Relaxed structures: Ca(001) on WC-ended W2C(110) (ζ-Fe2N structure)

The metal film is strained to fit the substrate, and the learned potential PET-MAD placed it. DFT then relaxed the substrate's upper half and the film's two nearest planes, with the rest of the film rigid.

The strained film alone (32 Ca atoms), relaxed in r2SCAN+rVV10:
32
Lattice="-7.6788 0 0 0 -15.5855 0 0 0 31.7682" pbc="T T F"
Ca -4.055 -14.271 17.836
Ca -4.054 -10.38 17.837
Ca -4.142 -6.48 17.844
Ca -4.033 -2.594 17.838
Ca -0.205 -2.625 17.793
Ca -0.223 -14.273 17.856
Ca -0.224 -10.387 17.868
Ca -0.307 -6.49 17.87
Ca -2.14 -12.363 20.613
Ca -5.977 -12.332 20.597
Ca -2.157 -8.466 20.603
Ca -5.996 -8.442 20.604
Ca -6.011 -4.542 20.599
Ca -2.168 -4.545 20.604
Ca -2.168 -0.656 20.612
Ca -6.006 -0.639 20.629
Ca -4.089 -14.29 23.445
Ca -0.25 -14.29 23.445
Ca -4.089 -10.393 23.445
Ca -0.25 -10.393 23.445
Ca -4.089 -6.497 23.445
Ca -0.25 -6.497 23.445
Ca -4.089 -2.601 23.445
Ca -0.25 -2.601 23.445
Ca -6.009 -12.342 26.219
Ca -2.17 -12.342 26.219
Ca -6.009 -8.445 26.219
Ca -2.17 -8.445 26.219
Ca -6.009 -4.549 26.219
Ca -2.17 -4.549 26.219
Ca -6.009 -0.653 26.219
Ca -2.17 -0.653 26.219

The substrate's slab alone (36 C and 72 W atoms), relaxed in r2SCAN+rVV10:
108
Lattice="-7.6788 0 0 0 -15.5855 0 0 0 31.7682" pbc="T T F"
C -6.541 -14.371 5.5
C -2.702 -14.203 5.501
C -6.541 -9.176 5.5
C -2.702 -9.008 5.501
C -6.541 -3.981 5.5
C -2.702 -3.813 5.501
W -0.802 -15.007 5.801
W -4.642 -13.567 5.8
W -0.802 -9.812 5.801
W -4.642 -8.372 5.8
W -0.802 -4.616 5.801
W -4.642 -3.177 5.8
C -4.028 -11.696 6.342
C -0.188 -11.684 6.342
C -4.028 -6.501 6.342
C -0.188 -6.489 6.342
C -4.028 -1.305 6.342
C -0.188 -1.293 6.342
W -2.106 -12.524 6.637
W -5.946 -10.856 6.638
W -2.106 -7.329 6.637
W -5.946 -5.66 6.638
W -2.106 -2.133 6.637
W -5.946 -0.465 6.638
W -3.293 -15.217 7.41
W -7.132 -13.357 7.411
W -3.293 -10.022 7.41
W -7.132 -8.162 7.411
W -3.293 -4.827 7.41
W -7.132 -2.967 7.411
W -4.407 -12.568 8.35
W -0.568 -10.811 8.35
W -4.407 -7.373 8.35
W -0.568 -5.615 8.35
W -4.407 -2.178 8.35
W -0.568 -0.42 8.35
W -5.637 -15.181 9.237
W -1.797 -13.393 9.237
W -5.637 -9.985 9.237
W -1.797 -8.198 9.237
W -5.637 -4.79 9.237
W -1.797 -3.003 9.237
C -7.544 -14.261 9.292
C -3.704 -14.313 9.292
C -7.544 -9.065 9.292
C -3.704 -9.118 9.292
C -7.544 -3.87 9.292
C -3.704 -3.923 9.292
W -6.804 -12.566 10.249
C -4.875 -11.689 10.202
C -1.036 -11.689 10.202
W -2.965 -10.812 10.249
W -6.804 -7.371 10.249
C -4.875 -6.494 10.202
C -1.036 -6.494 10.202
W -2.965 -5.617 10.249
W -6.804 -2.176 10.249
C -4.875 -1.299 10.202
C -1.036 -1.299 10.202
W -2.965 -0.421 10.249
W -0.285 -15.178 11.167
W -4.124 -13.396 11.167
W -0.285 -9.983 11.167
W -4.124 -8.2 11.167
W -0.285 -4.788 11.167
W -4.124 -3.005 11.167
W -1.593 -12.557 12.064
W -5.432 -10.822 12.065
W -1.593 -7.362 12.064
W -5.432 -5.626 12.065
W -1.593 -2.167 12.064
W -5.432 -0.431 12.065
W -2.724 -15.263 13.007
C -4.648 -14.273 12.963
C -0.808 -14.3 12.963
W -6.564 -13.311 13.006
W -2.724 -10.068 13.007
C -4.648 -9.078 12.963
C -0.808 -9.105 12.963
W -6.564 -8.115 13.006
W -2.724 -4.873 13.007
C -4.648 -3.883 12.963
C -0.808 -3.91 12.963
W -6.564 -2.92 13.006
W -3.817 -12.563 13.974
W -7.656 -10.816 13.974
W -3.817 -7.368 13.974
W -7.656 -5.62 13.974
W -3.817 -2.172 13.974
W -7.656 -0.425 13.974
W -5.24 -15.113 14.722
W -1.401 -13.46 14.721
W -5.24 -9.918 14.722
W -1.401 -8.265 14.721
W -5.24 -4.722 14.722
W -1.401 -3.07 14.721
W -6.259 -12.518 15.49
W -2.421 -10.862 15.49
W -6.259 -7.322 15.49
W -2.421 -5.667 15.49
W -6.259 -2.127 15.49
W -2.421 -0.471 15.49
C -0.637 -11.85 15.749
C -0.637 -6.655 15.749
C -0.637 -1.46 15.749
C -4.476 -11.528 15.75
C -4.476 -6.333 15.75
C -4.476 -1.138 15.75

The strained film alone (32 Ca atoms), relaxed in r2SCAN+rVV10:
32
Lattice="-7.6788 0 0 0 -15.5855 0 0 0 31.7682" pbc="T T F"
Ca -4.666 -14.165 17.974
Ca -0.827 -14.165 17.974
Ca -4.666 -10.269 17.974
Ca -0.827 -10.269 17.974
Ca -4.666 -6.373 17.974
Ca -0.827 -6.373 17.974
Ca -4.666 -2.476 17.974
Ca -0.827 -2.476 17.974
Ca -6.587 -12.214 20.736
Ca -2.747 -12.214 20.736
Ca -6.587 -8.317 20.736
Ca -2.747 -8.317 20.736
Ca -6.587 -4.421 20.736
Ca -2.747 -4.421 20.736
Ca -6.587 -0.524 20.736
Ca -2.747 -0.524 20.736
Ca -4.664 -14.161 23.586
Ca -0.825 -14.161 23.586
Ca -4.664 -10.264 23.586
Ca -0.825 -10.264 23.586
Ca -4.664 -6.368 23.586
Ca -0.825 -6.368 23.586
Ca -4.664 -2.472 23.586
Ca -0.825 -2.472 23.586
Ca -6.584 -12.213 26.36
Ca -2.744 -12.213 26.36
Ca -6.584 -8.316 26.36
Ca -2.744 -8.316 26.36
Ca -6.584 -4.42 26.36
Ca -2.744 -4.42 26.36
Ca -6.584 -0.523 26.36
Ca -2.744 -0.523 26.36
